Relaxed structures: P63/mmc Ta4AlC3(0001) on F-43m GaP(110)

10 cells of Ta4AlC3(0001) on 4 of GaP(110), with [1-100] along [001]; the film is strained by +0.6% and −1.4% in the plane and +0.6% along its normal. The learned potential PET-MAD placed the film on the substrate, for up to three pairs of terminations. DFT then relaxed up to 6 Å on each side of the interface, with the rest of the substrate held and the rest of the film rigid, and the same atoms of each slab alone.

The interface (10 Al, 30 C, 40 Ga, 40 P and 40 Ta atoms), relaxed in r2SCAN+rVV10:
160
Lattice="0 5.4344 0 -15.3709 0 0 0 0 43.2" pbc="T T F"
P -11.534 1.202 6.86
P -7.692 1.202 6.86
P -3.849 1.202 6.86
P -0.006 1.202 6.86
Ga -13.455 2.338 7.46
Ga -9.613 2.338 7.46
Ga -5.77 2.338 7.46
Ga -1.927 2.338 7.46
Ga -11.529 0.001 8.909
Ga -7.686 0.001 8.909
Ga -3.843 0.001 8.909
Ga -0.001 0.001 8.909
P -13.452 4.078 8.995
P -9.609 4.078 8.995
P -5.766 4.078 8.995
P -1.924 4.078 8.995
P -11.529 1.336 10.887
P -7.686 1.336 10.887
P -3.843 1.336 10.887
P -0.001 1.336 10.887
Ga -13.448 2.704 10.924
Ga -9.606 2.704 10.924
Ga -5.763 2.704 10.924
Ga -1.92 2.704 10.924
Ga -11.528 0 12.823
Ga -7.685 0 12.823
Ga -3.843 0 12.823
Ga 0 0 12.823
P -13.45 4.076 12.823
P -9.607 4.076 12.823
P -5.764 4.076 12.823
P -1.921 4.076 12.823
P -11.528 1.359 14.744
P -7.685 1.359 14.744
P -3.843 1.359 14.744
P 0 1.359 14.744
Ga -13.45 2.717 14.744
Ga -9.607 2.717 14.744
Ga -5.764 2.717 14.744
Ga -1.921 2.717 14.744
Ga -11.528 0 16.666
Ga -7.685 0 16.666
Ga -3.843 0 16.666
Ga 0 0 16.666
P -13.45 4.076 16.666
P -9.607 4.076 16.666
P -5.764 4.076 16.666
P -1.921 4.076 16.666
P -11.528 1.359 18.587
P -7.685 1.359 18.587
P -3.843 1.359 18.587
P 0 1.359 18.587
Ga -13.45 2.717 18.587
Ga -9.607 2.717 18.587
Ga -5.764 2.717 18.587
Ga -1.921 2.717 18.587
Ga -3.843 5.345 20.429
Ga -11.528 0.012 20.495
Ga -7.685 0.001 20.501
Ga 0.001 0 20.503
P -5.775 4.049 20.529
P -1.91 4.049 20.529
P -13.453 4.105 20.512
P -9.602 4.108 20.508
P -3.843 1.196 22.335
P -11.526 1.535 22.288
P -15.358 1.389 22.397
P -7.698 1.387 22.397
Ga -5.703 2.629 22.414
Ga -1.984 2.63 22.415
Ga -13.478 2.866 22.521
Ga -9.577 2.866 22.512
Ga -11.491 0.645 24.354
Ga -3.846 0.31 24.489
Ga -7.461 0.57 24.538
Ga -0.22 0.574 24.538
P -5.564 3.137 24.726
P -2.133 3.139 24.726
P -13.324 3.879 24.679
P -9.738 3.881 24.67
Ta -3.85 2.221 26.531
Ta -11.537 4.784 26.502
Ta -13.085 2.163 26.576
Ta -9.989 2.163 26.574
Ta -6.903 2.187 26.633
Ta -0.797 2.187 26.633
Ta -5.425 4.838 26.569
Ta -2.275 4.838 26.571
Ta -14.572 4.882 26.661
Ta -8.5 4.882 26.659
C -14.606 1.247 27.816
C -11.536 1.218 27.772
C -8.467 1.248 27.814
C -5.396 1.262 27.761
C -2.304 1.262 27.761
C -13.052 3.921 27.816
C -10.019 3.923 27.814
C -6.942 3.981 27.811
C -3.85 3.999 27.765
C -0.759 3.98 27.812
Ta -3.851 0.359 29.023
Ta -13.074 0.319 29.063
Ta -9.998 0.32 29.062
Ta -6.925 0.336 29.075
Ta -0.777 0.335 29.076
Ta -14.623 3.027 29.082
Ta -11.535 3.033 29.075
Ta -8.448 3.027 29.081
Ta -5.38 3.081 29.067
Ta -2.32 3.08 29.068
C -13.071 2.125 30.409
C -10 2.125 30.409
C -6.911 2.138 30.415
C -3.85 2.14 30.399
C -0.79 2.137 30.415
C -11.536 4.846 30.411
C -14.611 4.853 30.414
C -8.46 4.853 30.413
C -5.377 4.858 30.409
C -2.324 4.858 30.409
Ta -14.609 1.222 31.739
Ta -11.535 1.222 31.739
Ta -8.461 1.222 31.739
Ta -5.387 1.222 31.739
Ta -2.313 1.222 31.739
Ta -13.072 3.939 31.739
Ta -9.998 3.939 31.739
Ta -6.924 3.939 31.739
Ta -3.85 3.939 31.739
Ta -0.775 3.939 31.739
C -13.073 0.309 33.029
C -9.999 0.309 33.029
C -6.925 0.309 33.029
C -3.851 0.309 33.029
C -0.777 0.309 33.029
C -14.61 3.026 33.029
C -11.536 3.026 33.029
C -8.462 3.026 33.029
C -5.388 3.026 33.029
C -2.314 3.026 33.029
Ta -13.075 2.108 34.23
Ta -10.001 2.108 34.23
Ta -6.927 2.108 34.23
Ta -3.852 2.108 34.23
Ta -0.778 2.108 34.23
Ta -14.612 4.826 34.23
Ta -11.538 4.826 34.23
Ta -8.464 4.826 34.23
Ta -5.389 4.826 34.23
Ta -2.315 4.826 34.23
Al -14.608 1.205 36.43
Al -11.534 1.205 36.43
Al -8.46 1.205 36.43
Al -5.386 1.205 36.43
Al -2.312 1.205 36.43
Al -13.071 3.922 36.43
Al -9.997 3.922 36.43
Al -6.923 3.922 36.43
Al -3.849 3.922 36.43
Al -0.775 3.922 36.43

The strained slab of P63/mmc Ta4AlC3(0001) alone (10 Al, 30 C and 40 Ta atoms), relaxed in r2SCAN+rVV10:
80
Lattice="0 5.4344 0 -15.3709 0 0 0 0 23.04" pbc="T T F"
Ta -13.067 2.175 6.62
Ta -9.993 2.175 6.62
Ta -6.919 2.175 6.62
Ta -3.845 2.175 6.62
Ta -0.771 2.175 6.62
Ta -14.604 4.892 6.62
Ta -11.53 4.892 6.62
Ta -8.456 4.892 6.62
Ta -5.382 4.892 6.62
Ta -2.308 4.892 6.62
C -14.604 1.265 7.782
C -11.53 1.265 7.782
C -8.456 1.265 7.782
C -5.382 1.265 7.782
C -2.308 1.265 7.782
C -13.067 3.982 7.782
C -9.993 3.982 7.782
C -6.919 3.982 7.782
C -3.845 3.982 7.782
C -0.771 3.982 7.782
Ta -13.067 0.353 9.085
Ta -9.993 0.353 9.085
Ta -6.919 0.353 9.085
Ta -3.845 0.353 9.085
Ta -0.77 0.353 9.085
Ta -14.604 3.071 9.085
Ta -11.53 3.071 9.085
Ta -8.456 3.071 9.085
Ta -5.382 3.071 9.085
Ta -2.308 3.071 9.085
C -13.067 2.158 10.43
C -9.993 2.158 10.43
C -6.919 2.158 10.43
C -3.845 2.158 10.43
C -0.77 2.158 10.43
C -14.604 4.875 10.43
C -11.53 4.875 10.43
C -8.456 4.875 10.43
C -5.382 4.875 10.43
C -2.308 4.875 10.43
Ta -14.604 1.246 11.751
Ta -11.529 1.246 11.751
Ta -8.455 1.246 11.751
Ta -5.381 1.246 11.751
Ta -2.307 1.246 11.751
Ta -13.066 3.963 11.751
Ta -9.992 3.963 11.751
Ta -6.918 3.963 11.751
Ta -3.844 3.963 11.751
Ta -0.77 3.963 11.751
C -13.068 0.333 13.041
C -9.993 0.333 13.041
C -6.919 0.333 13.041
C -3.845 0.333 13.041
C -0.771 0.333 13.041
C -14.605 3.05 13.041
C -11.53 3.05 13.041
C -8.456 3.05 13.041
C -5.382 3.05 13.041
C -2.308 3.05 13.041
Ta -13.069 2.132 14.243
Ta -9.995 2.132 14.243
Ta -6.921 2.132 14.243
Ta -3.847 2.132 14.243
Ta -0.772 2.132 14.243
Ta -14.606 4.849 14.243
Ta -11.532 4.849 14.243
Ta -8.458 4.849 14.243
Ta -5.384 4.849 14.243
Ta -2.309 4.849 14.243
Al -14.603 1.229 16.442
Al -11.529 1.229 16.442
Al -8.454 1.229 16.442
Al -5.38 1.229 16.442
Al -2.306 1.229 16.442
Al -13.066 3.946 16.442
Al -9.992 3.946 16.442
Al -6.917 3.946 16.442
Al -3.843 3.946 16.442
Al -0.769 3.946 16.442

The interface (10 Al, 30 C, 40 Ga, 40 P and 40 Ta atoms), relaxed in r2SCAN+rVV10:
160
Lattice="0 5.4344 0 -15.3709 0 0 0 0 43.2" pbc="T T F"
P -11.534 1.202 6.847
P -7.692 1.202 6.847
P -3.849 1.202 6.847
P -0.006 1.202 6.847
Ga -13.455 2.338 7.447
Ga -9.613 2.338 7.447
Ga -5.77 2.338 7.447
Ga -1.927 2.338 7.447
Ga -11.529 0.001 8.896
Ga -7.686 0.001 8.896
Ga -3.843 0.001 8.896
Ga -0.001 0.001 8.896
P -13.452 4.078 8.982
P -9.609 4.078 8.982
P -5.766 4.078 8.982
P -1.924 4.078 8.982
P -11.529 1.336 10.874
P -7.686 1.336 10.874
P -3.843 1.336 10.874
P -0.001 1.336 10.874
Ga -13.448 2.704 10.911
Ga -9.606 2.704 10.911
Ga -5.763 2.704 10.911
Ga -1.92 2.704 10.911
Ga -11.528 0 12.81
Ga -7.685 0 12.81
Ga -3.843 0 12.81
Ga 0 0 12.81
P -13.45 4.076 12.81
P -9.607 4.076 12.81
P -5.764 4.076 12.81
P -1.921 4.076 12.81
P -11.528 1.359 14.731
P -7.685 1.359 14.731
P -3.843 1.359 14.731
P 0 1.359 14.731
Ga -13.45 2.717 14.731
Ga -9.607 2.717 14.731
Ga -5.764 2.717 14.731
Ga -1.921 2.717 14.731
Ga -11.528 0 16.652
Ga -7.685 0 16.652
Ga -3.843 0 16.652
Ga 0 0 16.652
P -13.45 4.076 16.652
P -9.607 4.076 16.652
P -5.764 4.076 16.652
P -1.921 4.076 16.652
P -11.528 1.359 18.574
P -7.685 1.359 18.574
P -3.843 1.359 18.574
P 0 1.359 18.574
Ga -13.45 2.717 18.574
Ga -9.607 2.717 18.574
Ga -5.764 2.717 18.574
Ga -1.921 2.717 18.574
Ga -7.669 0 20.488
Ga -3.844 0.008 20.506
P -13.461 4.079 20.483
P -9.593 4.077 20.489
P -5.755 4.07 20.539
P -1.933 4.071 20.53
Ga -11.527 5.403 20.454
Ga -0.016 5.431 20.483
P -11.531 1.338 22.325
P -7.681 1.381 22.388
P -3.843 1.389 22.435
P -0.002 1.381 22.373
Ga -13.43 2.684 22.376
Ga -9.632 2.684 22.387
Ga -5.769 2.749 22.512
Ga -1.911 2.746 22.497
Ga -15.241 0.132 24.323
Ga -11.542 0.078 24.27
Ga -7.833 0.142 24.346
P -13.409 4.033 24.272
P -9.668 4.037 24.285
Ga -3.818 0.31 24.503
P -5.806 4.124 24.528
P -1.858 4.133 24.47
Al -14.777 0.902 26.624
Al -11.581 0.894 26.598
Al -8.384 0.894 26.639
Al -13.201 3.55 26.584
Al -9.969 3.548 26.589
Al -1.014 3.511 26.637
Al -5.358 0.784 26.672
Al -2.457 0.815 26.681
Al -6.826 3.5 26.651
Al -3.955 3.466 26.658
Ta -14.694 2.617 28.797
Ta -11.59 2.629 28.779
Ta -8.489 2.611 28.804
Ta -2.392 2.578 28.846
Ta -13.144 5.339 28.79
Ta -10.035 5.337 28.793
Ta -6.955 5.303 28.835
Ta -0.859 5.31 28.828
Ta -5.429 2.57 28.851
Ta -3.908 5.282 28.857
C -13.131 1.71 30.003
C -10.054 1.708 30.007
C -6.981 1.685 30.048
C -0.836 1.691 30.04
C -14.67 4.417 30.019
C -11.592 4.428 29.997
C -8.514 4.413 30.024
C -3.907 1.666 30.07
C -5.442 4.383 30.056
C -2.37 4.388 30.053
Ta -14.661 0.786 31.302
Ta -11.593 0.787 31.293
Ta -8.524 0.784 31.306
Ta -5.447 0.769 31.328
Ta -2.365 0.771 31.325
Ta -13.126 3.504 31.289
Ta -10.06 3.503 31.291
Ta -6.988 3.494 31.316
Ta -3.907 3.488 31.328
Ta -0.826 3.496 31.311
C -14.667 2.584 32.642
C -11.592 2.584 32.642
C -8.518 2.584 32.642
C -5.444 2.584 32.642
C -2.37 2.584 32.642
C -13.13 5.301 32.642
C -10.056 5.301 32.642
C -6.981 5.301 32.642
C -3.907 5.301 32.642
C -0.833 5.301 32.642
Ta -13.129 1.667 33.971
Ta -10.055 1.667 33.971
Ta -6.981 1.667 33.971
Ta -3.907 1.667 33.971
Ta -0.832 1.667 33.971
Ta -14.666 4.385 33.971
Ta -11.592 4.385 33.971
Ta -8.518 4.385 33.971
Ta -5.444 4.385 33.971
Ta -2.369 4.385 33.971
C -14.666 0.76 35.259
C -11.592 0.76 35.259
C -8.518 0.76 35.259
C -5.444 0.76 35.259
C -2.37 0.76 35.259
C -13.129 3.478 35.259
C -10.055 3.478 35.259
C -6.981 3.478 35.259
C -3.907 3.478 35.259
C -0.833 3.478 35.259
Ta -14.667 2.57 36.467
Ta -11.592 2.57 36.467
Ta -8.518 2.57 36.467
Ta -5.444 2.57 36.467
Ta -2.37 2.57 36.467
Ta -13.129 5.287 36.467
Ta -10.055 5.287 36.467
Ta -6.981 5.287 36.467
Ta -3.907 5.287 36.467
Ta -0.833 5.287 36.467

The strained slab of P63/mmc Ta4AlC3(0001) alone (10 Al, 30 C and 40 Ta atoms), relaxed in r2SCAN+rVV10:
80
Lattice="0 5.4344 0 -15.3709 0 0 0 0 23.04" pbc="T T F"
Al -14.664 0.823 6.546
Al -11.59 0.823 6.546
Al -8.516 0.824 6.546
Al -5.441 0.824 6.546
Al -2.367 0.822 6.546
Al -13.127 3.54 6.546
Al -10.053 3.54 6.546
Al -6.979 3.539 6.546
Al -3.905 3.541 6.546
Al -0.83 3.54 6.546
Ta -14.664 2.624 8.796
Ta -11.589 2.624 8.796
Ta -8.515 2.624 8.797
Ta -5.441 2.623 8.796
Ta -2.367 2.624 8.796
Ta -13.127 5.341 8.796
Ta -10.053 5.341 8.796
Ta -6.978 5.341 8.796
Ta -3.904 5.341 8.796
Ta -0.83 5.341 8.796
C -13.127 1.713 10.003
C -10.052 1.712 10.003
C -6.978 1.713 10.003
C -3.904 1.713 10.003
C -0.83 1.713 10.003
C -14.664 4.43 10.003
C -11.59 4.43 10.003
C -8.515 4.43 10.003
C -5.441 4.43 10.003
C -2.367 4.43 10.003
Ta -14.664 0.798 11.284
Ta -11.589 0.798 11.284
Ta -8.515 0.797 11.284
Ta -5.441 0.797 11.284
Ta -2.367 0.798 11.284
Ta -13.127 3.515 11.284
Ta -10.052 3.515 11.284
Ta -6.978 3.515 11.284
Ta -3.904 3.515 11.284
Ta -0.83 3.515 11.284
C -14.664 2.604 12.616
C -11.589 2.604 12.616
C -8.515 2.604 12.616
C -5.441 2.604 12.616
C -2.367 2.604 12.616
C -13.127 5.321 12.616
C -10.052 5.321 12.616
C -6.978 5.321 12.616
C -3.904 5.321 12.616
C -0.83 5.321 12.616
Ta -13.126 1.688 13.945
Ta -10.052 1.688 13.945
Ta -6.978 1.688 13.945
Ta -3.903 1.688 13.945
Ta -0.829 1.688 13.945
Ta -14.663 4.405 13.945
Ta -11.589 4.405 13.945
Ta -8.515 4.405 13.945
Ta -5.441 4.405 13.945
Ta -2.366 4.405 13.945
C -14.663 0.78 15.233
C -11.589 0.78 15.233
C -8.515 0.78 15.233
C -5.441 0.78 15.233
C -2.367 0.78 15.233
C -13.126 3.498 15.233
C -10.052 3.498 15.233
C -6.978 3.498 15.233
C -3.904 3.498 15.233
C -0.83 3.498 15.233
Ta -14.663 2.59 16.441
Ta -11.589 2.59 16.441
Ta -8.515 2.59 16.441
Ta -5.441 2.59 16.441
Ta -2.367 2.59 16.441
Ta -13.126 5.307 16.441
Ta -10.052 5.307 16.441
Ta -6.978 5.307 16.441
Ta -3.904 5.307 16.441
Ta -0.83 5.307 16.441
